Relaxed structures: P63mc CdBr2(0001) [4H polytype] on P63/mmc ScAl3C3(0001)

3 cells of CdBr2(0001) on 4 of ScAl3C3(0001), with [01-10] along [11-20]; the film is strained by −3.3% and −3.3% in the plane and +3.5% along its normal. The learned potential PET-MAD placed the film on the substrate, for up to three pairs of terminations. DFT then relaxed up to 6 Å on each side of the interface, with the rest of the substrate held and the rest of the film rigid, and the same atoms of each slab alone.

The interface (36 Al, 24 Br, 36 C, 12 Cd and 12 Sc atoms), relaxed in r2SCAN+rVV10:
120
Lattice="-6.6849 0 0 3.3425 -5.7893 0 0 0 64" pbc="T T F"
Sc -3.221 -5.717 7.337
Sc -4.892 -2.822 7.337
C 1.765 -4.772 8.381
C 0.093 -1.877 8.381
C -1.762 -4.874 8.587
C -3.434 -1.98 8.587
Al -0.097 -3.917 8.986
Al -1.768 -1.022 8.986
Al -3.249 -3.804 9.232
Al -4.92 -0.909 9.232
Al -1.669 -4.825 11.146
Al 1.662 -4.832 11.1
C 0 -3.861 11.1
Al -3.341 -1.93 11.146
Al -0.009 -1.937 11.1
C -1.671 -0.967 11.1
C -3.351 -3.866 11.195
C -5.022 -0.971 11.195
Al -3.342 -3.86 13.163
Al 0 -3.86 13.163
Al -5.014 -0.965 13.163
Al -1.671 -0.965 13.163
C -1.671 -4.824 13.872
C 1.671 -4.824 13.872
C -3.343 -1.93 13.872
C 0 -1.93 13.872
Sc -1.671 -2.895 15.328
Sc 1.671 -2.895 15.328
Sc -3.343 0 15.328
Sc 0 0 15.328
C -3.342 -3.86 16.784
C 0 -3.86 16.784
C -5.014 -0.965 16.784
C -1.671 -0.965 16.784
Al -1.671 -4.824 17.493
Al 1.671 -4.824 17.493
Al -3.343 -1.93 17.493
Al 0 -1.93 17.493
C -1.671 -4.824 19.5
C 1.671 -4.824 19.5
Al -3.342 -3.86 19.5
Al 0 -3.86 19.5
C -3.343 -1.93 19.5
C 0 -1.93 19.5
Al -5.014 -0.965 19.5
Al -1.671 -0.965 19.5
Al -1.671 -4.824 21.508
Al 1.671 -4.824 21.508
Al -3.343 -1.93 21.508
Al 0 -1.93 21.508
C -3.342 -3.86 22.217
C 0 -3.86 22.217
C -5.014 -0.965 22.217
C -1.671 -0.965 22.217
Sc -1.671 -2.895 23.673
Sc 1.671 -2.895 23.673
Sc -3.343 0 23.673
Sc 0 0 23.673
C -1.671 -4.824 25.129
C 1.671 -4.824 25.129
C -3.343 -1.93 25.129
C 0 -1.93 25.129
Al -3.342 -3.86 25.838
Al 0 -3.86 25.838
Al -5.014 -0.965 25.838
Al -1.671 -0.965 25.838
Al 1.673 -4.825 27.848
C -0.003 -3.863 27.805
C -1.676 -0.965 27.801
Al -1.675 -4.827 27.932
C -3.344 -3.861 27.883
Al -0.002 -1.928 27.889
C -5.016 -0.964 27.881
Al -3.344 -1.929 28.019
Al 0.101 -3.811 29.792
Al -1.573 -0.897 29.787
Al -3.449 -3.927 29.99
Al -5.122 -1.02 29.987
C -0.087 -1.977 30.424
C 1.588 -4.874 30.465
C -3.272 -1.887 30.523
C -1.6 -4.782 30.604
Sc 0.074 -5.749 31.671
Sc -1.589 -2.843 31.659
Br 0.193 -3.743 33.919
Br -3.122 -5.595 34.01
Br -3.022 -1.735 34.016
Cd -5.361 -1.754 35.701
Cd 1.451 -5.666 35.815
Cd -1.942 -3.807 35.786
Br -4.189 -3.69 37.348
Br -0.802 -5.689 37.384
Br -0.851 -1.857 37.395
Br -3.064 -5.672 40.557
Br 0.278 -3.743 40.557
Br -3.064 -1.813 40.557
Cd -0.838 -5.673 42.193
Cd -4.18 -3.744 42.193
Cd -0.838 -1.814 42.193
Br 1.39 -5.674 43.831
Br -1.953 -3.744 43.831
Br -5.295 -1.814 43.831
Br -3.066 -5.676 47.088
Br 0.276 -3.746 47.088
Br -3.066 -1.817 47.088
Cd 1.392 -5.676 48.719
Cd -1.951 -3.746 48.719
Cd -5.293 -1.817 48.719
Br -0.837 -5.674 50.354
Br -4.179 -3.744 50.354
Br -0.837 -1.815 50.354
Br -3.063 -5.675 53.557
Br 0.28 -3.745 53.557
Br -3.063 -1.815 53.557
Cd -0.837 -5.676 55.18
Cd -4.179 -3.747 55.18
Cd -0.837 -1.817 55.18
Br 1.39 -5.678 56.809
Br -1.953 -3.748 56.809
Br -5.295 -1.818 56.809

The strained slab of P63mc CdBr2(0001) [4H polytype] alone (24 Br and 12 Cd atoms), relaxed in r2SCAN+rVV10:
36
Lattice="-6.6849 0 0 3.3425 -5.7893 0 0 0 35.84" pbc="T T F"
Br -3.082 -5.663 6.564
Br 0.26 -3.735 6.565
Br -3.083 -1.804 6.567
Cd 1.377 -5.661 8.194
Cd -1.966 -3.732 8.194
Cd -5.31 -1.803 8.193
Br -0.85 -5.662 9.819
Br -4.192 -3.731 9.819
Br -0.852 -1.801 9.819
Br -3.078 -5.659 13.024
Br 0.264 -3.73 13.024
Br -3.078 -1.8 13.024
Cd -0.851 -5.66 14.66
Cd -4.194 -3.731 14.66
Cd -0.851 -1.801 14.66
Br 1.376 -5.661 16.298
Br -1.966 -3.731 16.298
Br -5.309 -1.801 16.298
Br -3.08 -5.663 19.555
Br 0.263 -3.733 19.555
Br -3.08 -1.804 19.555
Cd 1.378 -5.663 21.186
Cd -1.964 -3.733 21.186
Cd -5.307 -1.804 21.186
Br -0.85 -5.661 22.822
Br -4.193 -3.731 22.822
Br -0.851 -1.802 22.822
Br -3.076 -5.662 26.024
Br 0.266 -3.732 26.024
Br -3.076 -1.802 26.024
Cd -0.85 -5.663 27.647
Cd -4.193 -3.734 27.647
Cd -0.85 -1.804 27.647
Br 1.376 -5.665 29.276
Br -1.966 -3.735 29.276
Br -5.309 -1.805 29.276
